Relaxed surfaces of MgO2 (Pa-3)

Miller indices refer to the conventional cell with roughly a = 4.8 Å. A slab's termination, or an adsorbate's site, needn't be the most stable one. Unless it was free, the lattice is the bulk crystal's, which may come from another functional.

A (100) slab (12 Mg and 24 O atoms), relaxed in r2SCAN:
36
Lattice="4.8343 0 0 0 4.8343 0 0 0 27.2646" pbc="T T F"
O 1.957 1.926 7.171
O 0.46 4.343 7.171
Mg 2.38 0.006 7.654
Mg 0.037 2.423 7.654
O 4.398 0.423 7.949
O 2.853 2.84 7.949
O 1.985 0.445 9.602
O 0.433 2.862 9.602
Mg 4.825 0.015 9.991
Mg 2.426 2.432 9.991
O 4.401 1.993 10.441
O 2.85 4.41 10.441
O 1.991 1.998 11.989
O 0.426 4.415 11.989
Mg 2.415 0.009 12.427
Mg 0.002 2.426 12.427
O 4.404 0.438 12.853
O 2.847 2.855 12.853
O 1.987 0.438 14.412
O 0.43 2.855 14.412
Mg 4.832 0.009 14.838
Mg 2.419 2.426 14.838
O 4.408 1.998 15.275
O 2.843 4.415 15.275
O 1.984 1.993 16.823
O 0.433 4.41 16.823
Mg 2.408 0.015 17.274
Mg 0.009 2.432 17.274
O 4.402 0.445 17.663
O 2.85 2.862 17.663
O 1.981 0.423 19.316
O 0.436 2.84 19.316
Mg 4.798 0.006 19.61
Mg 2.454 2.423 19.61
O 4.374 1.926 20.093
O 2.877 4.343 20.093
